Relaxed surfaces of NaLiO (Pnma)

Miller indices refer to the conventional cell with roughly a = 5.7 Å, b = 3.4 Å, c = 6.2 Å. A slab's termination, or an adsorbate's site, needn't be the most stable one. Unless it was free, the lattice is the bulk crystal's, which may come from another functional.

A (001) slab (8 Li, 8 Na and 8 O atoms), relaxed in r2SCAN:
24
Lattice="3.3406 0 0 0 5.7016 0 0 0 26.2405" pbc="T T F"
Na 0.835 2.56 7.147
O 2.505 1.179 7.854
Li 2.505 4.966 7.903
Li 0.835 0.555 8.326
O 0.835 4.381 8.607
Na 2.505 2.812 9.476
Na 2.505 0.147 10.319
O 0.835 1.761 11.062
Li 0.835 3.676 11.216
Li 2.505 2.179 11.96
O 2.505 4.185 12.068
Na 0.835 0.133 12.663
Na 0.835 2.984 13.578
O 2.505 1.335 14.172
Li 2.505 5.029 14.281
Li 0.835 0.825 15.025
O 0.835 4.612 15.178
Na 2.505 2.998 15.922
Na 2.505 5.663 16.764
O 0.835 1.531 17.633
Li 0.835 3.405 17.914
Li 2.505 2.115 18.337
O 2.505 4.03 18.387
Na 0.835 5.411 19.094

A (101) slab (12 Li, 12 Na and 12 O atoms), relaxed in r2SCAN:
36
Lattice="3.3406 0 0 0 8.3783 0 0 0 25.952" pbc="T T F"
Na 2.505 7.668 7.087
Na 0.835 3.98 7.5
O 0.835 6.146 7.7
Li 2.505 1.767 8.07
O 0.835 0.95 8.287
Li 2.505 5.759 8.495
O 2.505 3.443 9.089
Li 0.835 7.408 9.082
Li 0.835 2.495 9.538
Na 0.835 5.145 10.133
Na 2.505 0.727 10.18
O 2.505 6.827 10.205
Na 2.505 3.343 11.501
O 0.835 1.586 11.662
Na 0.835 7.609 11.758
Li 2.505 5.913 12.073
O 0.835 4.849 12.465
Li 2.505 1.094 12.724
Li 0.835 2.786 13.228
O 2.505 7.409 13.487
Li 0.835 6.345 13.879
Na 2.505 4.65 14.194
O 2.505 2.294 14.29
Na 0.835 0.537 14.451
O 0.835 5.431 15.747
Na 0.835 3.153 15.772
Na 2.505 7.113 15.819
Li 2.505 1.385 16.414
O 0.835 0.437 16.863
Li 2.505 4.85 16.87
Li 0.835 6.5 17.457
O 2.505 2.93 17.665
Li 0.835 2.113 17.882
O 2.505 6.113 18.252
Na 2.505 8.278 18.452
Na 0.835 4.59 18.865

A (102) slab (16 Li, 16 Na and 16 O atoms), relaxed in r2SCAN:
48
Lattice="3.3406 0 0 0 12.9507 0 0 0 25.6137" pbc="T T F"
Li 0.835 11.391 7.234
Na 2.505 0.877 7.678
O 2.505 11.598 7.904
Li 2.505 6.114 8.048
Na 2.505 3.605 8.226
O 0.835 5.142 8.669
Na 0.835 9.356 8.756
O 0.835 1.847 8.906
O 2.505 7.755 8.91
Li 0.835 6.993 9.248
Na 0.835 12.53 9.57
Li 0.835 3.52 10.047
Li 2.505 1.714 10.075
Na 2.505 5.619 10.468
Li 2.505 11.01 10.703
Na 2.505 8.462 11.012
O 2.505 3.316 11.2
O 0.835 10.283 11.182
O 2.505 12.903 11.373
O 0.835 6.706 11.834
Na 0.835 1.713 11.87
Li 0.835 12.059 11.998
Na 0.835 4.527 12.475
Li 2.505 6.716 12.777
Li 0.835 8.345 12.837
Na 2.505 10.534 13.138
Li 2.505 3.002 13.616
Na 2.505 0.397 13.743
O 2.505 8.355 13.78
O 0.835 2.158 14.24
O 2.505 4.777 14.432
O 0.835 11.745 14.414
Na 0.835 6.599 14.601
Li 0.835 4.051 14.911
Na 0.835 9.442 15.146
Li 0.835 0.396 15.538
Li 2.505 11.541 15.566
Na 2.505 2.531 16.044
Li 2.505 8.068 16.366
O 2.505 0.263 16.708
O 0.835 7.305 16.704
Na 2.505 5.704 16.858
O 2.505 9.919 16.945
Na 0.835 11.456 17.387
Li 0.835 8.947 17.565
O 0.835 3.462 17.71
Na 0.835 1.233 17.935
Li 2.505 3.67 18.38

A (100) slab (8 Li, 8 Na and 8 O atoms), relaxed in r2SCAN:
24
Lattice="3.3406 0 0 0 6.1391 0 0 0 26.0811" pbc="T T F"
Na 0.835 4.329 7.587
Li 0.835 0.766 8.222
O 2.505 5.624 8.471
O 0.835 2.522 9.041
Li 2.505 3.37 9.357
Na 2.505 1.108 10.134
Na 0.835 5.028 10.237
Li 0.835 2.693 11
O 2.505 3.7 11.398
O 0.835 0.608 11.833
Li 2.505 5.707 12.241
Na 2.505 1.954 12.959
Na 0.835 4.185 13.123
Li 0.835 0.432 13.84
O 2.505 5.531 14.248
O 0.835 2.44 14.683
Li 2.505 3.446 15.081
Na 2.505 1.111 15.844
Na 0.835 5.031 15.947
Li 0.835 2.769 16.724
O 2.505 3.617 17.04
O 0.835 0.515 17.61
Li 2.505 5.373 17.859
Na 2.505 1.81 18.495
